Relaxed structures from a DFT study of the (332)[1-10] symmetric tilt grain boundary in β-Sn

They can include metastable forms and reference structures, such as a clean host or a free molecule. Learned potentials proposed many of the starting structures, and made any amorphous part.

One form of the boundary (Sn60), relaxed in r2SCAN:
60
Lattice="8.3204 0 0 0 6.3391 0 0 0 31.9741" pbc="T T T"
Sn 3.072 5.911 0.542
Sn 0.997 2.751 0.564
Sn 5.113 1.585 1.581
Sn 7.273 4.754 1.581
Sn 0.997 0.418 2.599
Sn 3.072 3.598 2.62
Sn 7.184 2.327 3.691
Sn 5.209 5.541 3.662
Sn 3.072 1.112 4.702
Sn 0.996 4.28 4.722
Sn 5.089 3.094 5.772
Sn 7.269 6.21 5.804
Sn 0.888 1.934 6.672
Sn 3.153 5.133 6.69
Sn 5.085 0.806 7.818
Sn 7.211 3.874 7.907
Sn 2.641 1.979 9.043
Sn 1.445 4.917 9.047
Sn 6.876 1.748 10.102
Sn 5.68 5.148 10.106
Sn 1.109 0.705 11.242
Sn 3.235 3.976 11.331
Sn 5.167 1.964 12.459
Sn 7.432 5.104 12.477
Sn 1.051 3.041 13.346
Sn 3.231 6.264 13.378
Sn 7.325 1.111 14.428
Sn 5.249 4.282 14.447
Sn 3.111 2.372 15.488
Sn 1.136 5.497 15.458
Sn 5.248 0.428 16.529
Sn 7.324 3.588 16.551
Sn 1.047 1.585 17.568
Sn 3.208 4.754 17.568
Sn 5.248 2.741 18.607
Sn 7.324 5.921 18.586
Sn 3.111 0.798 19.649
Sn 1.136 4.012 19.679
Sn 7.325 2.059 20.709
Sn 5.249 5.227 20.689
Sn 1.051 0.129 21.791
Sn 3.231 3.245 21.759
Sn 5.167 1.206 22.677
Sn 7.432 4.405 22.659
Sn 3.235 5.533 23.805
Sn 1.109 2.465 23.894
Sn 6.876 1.422 25.034
Sn 5.68 4.36 25.03
Sn 2.641 1.191 26.093
Sn 1.445 4.592 26.089
Sn 7.211 5.634 27.229
Sn 5.085 2.363 27.318
Sn 3.153 4.375 28.446
Sn 0.888 1.235 28.464
Sn 7.269 3.298 29.333
Sn 5.089 0.075 29.365
Sn 3.072 2.057 30.434
Sn 0.996 5.228 30.415
Sn 7.184 0.843 31.445
Sn 5.209 3.967 31.475

One form of the boundary (Sn56), relaxed in r2SCAN:
{"group": "P2_12_12_1", "cell": {"a": 6.339, "b": 8.32, "c": 29.698}, "sites": [["Sn", "4a", 0.0207, 0.5485, 0.1617], ["Sn", "4a", 0.0289, 0.2906, 0.442], ["Sn", "4a", 0.0369, 0.19, 0.8391], ["Sn", "4a", 0.059, 0.9605, 0.5551], ["Sn", "4a", 0.0941, 0.4443, 0.7317], ["Sn", "4a", 0.0981, 0.8075, 0.2662], ["Sn", "4a", 0.1413, 0.9368, 0.9109], ["Sn", "4a", 0.1519, 0.2959, 0.0929], ["Sn", "4a", 0.1633, 0.2016, 0.6299], ["Sn", "4a", 0.1702, 0.5482, 0.3752], ["Sn", "4a", 0.2125, 0.0627, 0.1961], ["Sn", "4a", 0.222, 0.7891, 0.472], ["Sn", "4a", 0.222, 0.6947, 0.8019], ["Sn", "4a", 0.2233, 0.4495, 0.5208]]}

One form of the boundary (Sn60), relaxed in r2SCAN:
60
Lattice="8.3204 0 0 0 6.3391 0 0 0 31.8101" pbc="T T T"
Sn 0.52 1.217 0.375
Sn 2.519 4.273 0.397
Sn 4.591 6.284 1.357
Sn 6.669 3.053 1.493
Sn 0.399 5.107 2.419
Sn 2.604 1.861 2.541
Sn 4.507 3.951 3.464
Sn 6.601 0.588 3.559
Sn 0.34 2.739 4.337
Sn 2.499 5.873 4.583
Sn 5.822 2.703 5.808
Sn 7.98 5.908 6.054
Sn 1.719 3.758 6.832
Sn 3.813 0.781 6.927
Sn 5.716 5.031 7.85
Sn 7.921 1.938 7.972
Sn 1.651 6.223 8.898
Sn 3.73 3.114 9.034
Sn 5.801 1.103 9.994
Sn 7.8 4.387 10.016
Sn 1.551 2.329 11.023
Sn 3.67 5.558 11.082
Sn 7.825 0.376 12.134
Sn 5.731 3.526 12.075
Sn 3.637 1.585 13.148
Sn 1.585 4.754 13.148
Sn 7.825 2.793 14.162
Sn 5.731 5.982 14.221
Sn 3.67 3.951 15.214
Sn 1.551 0.841 15.273
Sn 5.801 2.066 16.302
Sn 7.8 5.122 16.28
Sn 3.73 0.055 17.262
Sn 1.651 3.286 17.398
Sn 7.921 1.232 18.324
Sn 5.716 4.478 18.446
Sn 3.813 2.388 19.369
Sn 1.719 5.751 19.464
Sn 7.98 3.6 20.242
Sn 5.822 0.466 20.488
Sn 2.499 3.636 21.713
Sn 0.34 0.431 21.959
Sn 6.601 2.581 22.737
Sn 4.507 5.558 22.832
Sn 2.604 1.308 23.755
Sn 0.399 4.401 23.877
Sn 6.669 0.116 24.803
Sn 4.591 3.225 24.939
Sn 0.52 1.952 25.921
Sn 2.519 5.236 25.899
Sn 6.769 4.01 26.928
Sn 4.65 0.781 26.987
Sn 2.589 2.813 27.98
Sn 0.495 5.963 28.039
Sn 6.735 1.585 29.053
Sn 4.683 4.754 29.053
Sn 2.589 0.357 30.126
Sn 0.495 3.546 30.067
Sn 4.65 2.388 31.119
Sn 6.769 5.498 31.178

One form of the boundary (Sn52), relaxed in r2SCAN:
{"group": "Pna2_1", "cell": {"a": 6.339, "b": 8.32, "c": 27.696}, "sites": [["Sn", "4a", 0.0191, 0.376, 0.2872], ["Sn", "4a", 0.0282, 0.1261, 0.5939], ["Sn", "4a", 0.0299, 0.1262, 0.9807], ["Sn", "4a", 0.0815, 0.611, 0.4075], ["Sn", "4a", 0.0832, 0.611, 0.1671], ["Sn", "4a", 0.1136, 0.875, 0.7124], ["Sn", "4a", 0.115, 0.8747, 0.8623], ["Sn", "4a", 0.1574, 0.3785, 0.5198], ["Sn", "4a", 0.1596, 0.3781, 0.0549], ["Sn", "4a", 0.2011, 0.8753, 0.3394], ["Sn", "4a", 0.2027, 0.8755, 0.2353], ["Sn", "4a", 0.2335, 0.6369, 0.633], ["Sn", "4a", 0.2345, 0.6368, 0.9418]]}

The cleaved cell (Sn60), relaxed in r2SCAN:
60
Lattice="8.3204 0 0 0 6.3391 0 0 0 44.9741" pbc="T T F"
Sn 1.314 0.594 6.869
Sn 5.12 2 8.282
Sn 7.95 5.215 8.606
Sn 1.09 2.701 8.926
Sn 3.179 6.188 9.027
Sn 5.368 4.402 9.984
Sn 7.205 1.335 10.251
Sn 3.231 2.272 10.954
Sn 1.176 5.67 11.295
Sn 5.265 0.365 12.344
Sn 7.4 3.627 12.333
Sn 1.094 1.598 13.343
Sn 3.26 4.616 13.291
Sn 5.328 2.714 14.331
Sn 7.385 5.937 14.339
Sn 3.147 0.736 15.362
Sn 1.205 4.096 15.498
Sn 5.308 5.199 16.441
Sn 7.363 2.116 16.524
Sn 3.321 3.156 17.469
Sn 1.091 0.141 17.555
Sn 5.252 1.152 18.469
Sn 7.478 4.427 18.476
Sn 3.272 5.485 19.532
Sn 1.213 2.514 19.685
Sn 6.967 1.441 20.808
Sn 5.687 4.29 20.813
Sn 2.697 1.126 21.832
Sn 1.472 4.613 21.89
Sn 7.203 5.627 22.984
Sn 5.103 2.297 23.098
Sn 0.907 1.22 24.187
Sn 3.182 4.325 24.237
Sn 7.288 3.262 25.112
Sn 5.114 0.018 25.16
Sn 3.084 2 26.191
Sn 1.022 5.209 26.171
Sn 7.224 0.838 27.206
Sn 5.203 3.929 27.239
Sn 1.004 2.76 28.283
Sn 3.099 5.867 28.333
Sn 5.134 1.542 29.316
Sn 7.252 4.735 29.33
Sn 1.008 0.395 30.327
Sn 3.084 3.553 30.368
Sn 7.206 2.286 31.435
Sn 5.194 5.513 31.406
Sn 0.968 4.347 32.4
Sn 3.066 1.062 32.516
Sn 5.103 3.096 33.449
Sn 7.289 6.214 33.635
Sn 0.9 2.046 34.413
Sn 3.109 4.988 34.44
Sn 5.093 0.775 35.669
Sn 6.968 3.558 35.747
Sn 0.327 6.105 36.656
Sn 2.595 1.832 36.81
Sn 2.78 4.692 37.361
Sn 5.651 5.051 38.014
Sn 6.749 1.511 38.105

The cleaved cell (Sn60), relaxed in r2SCAN:
60
Lattice="8.3204 0 0 0 6.3391 0 0 0 44.9741" pbc="T T F"
Sn 6.548 1.117 6.843
Sn 3.547 0.207 7.131
Sn 5.938 4.153 7.082
Sn 3.032 3.779 8.154
Sn 0.86 1.041 8.371
Sn 5.136 1.971 9.374
Sn 7.433 5.122 9.416
Sn 3.102 6.183 10.256
Sn 1.062 3.197 10.465
Sn 7.297 1.156 11.424
Sn 5.279 4.439 11.448
Sn 3.183 2.4 12.507
Sn 1.088 5.668 12.622
Sn 7.333 3.616 13.549
Sn 5.24 0.42 13.553
Sn 1.108 1.701 14.627
Sn 3.193 4.747 14.586
Sn 5.305 2.803 15.637
Sn 7.357 5.999 15.579
Sn 3.173 0.842 16.649
Sn 1.14 4.102 16.782
Sn 5.281 5.252 17.725
Sn 7.367 2.095 17.766
Sn 1.105 0.174 18.808
Sn 3.289 3.232 18.767
Sn 5.223 1.219 19.728
Sn 7.457 4.469 19.707
Sn 3.282 5.533 20.812
Sn 1.198 2.573 20.955
Sn 6.937 1.532 22.064
Sn 5.686 4.332 22.094
Sn 2.678 1.175 23.099
Sn 1.441 4.687 23.141
Sn 7.172 5.727 24.22
Sn 5.076 2.375 24.392
Sn 0.91 1.293 25.483
Sn 3.103 4.348 25.509
Sn 5.065 0.043 26.4
Sn 7.257 3.328 26.362
Sn 3.077 2.003 27.54
Sn 0.965 5.29 27.452
Sn 7.159 0.963 28.404
Sn 5.175 3.993 28.517
Sn 0.989 2.846 29.59
Sn 2.996 5.886 29.637
Sn 5.14 1.579 30.609
Sn 7.188 4.804 30.603
Sn 0.91 0.424 31.636
Sn 3.086 3.478 31.718
Sn 7.217 2.483 32.628
Sn 5.083 5.559 32.656
Sn 1.005 4.525 33.711
Sn 2.99 1.142 34.009
Sn 7.031 0.24 34.731
Sn 5.192 3.313 34.971
Sn 2.975 5.047 35.972
Sn 0.91 1.589 36.089
Sn 7.765 4.115 36.378
Sn 4.887 0.902 36.647
Sn 1.126 5.81 38.131
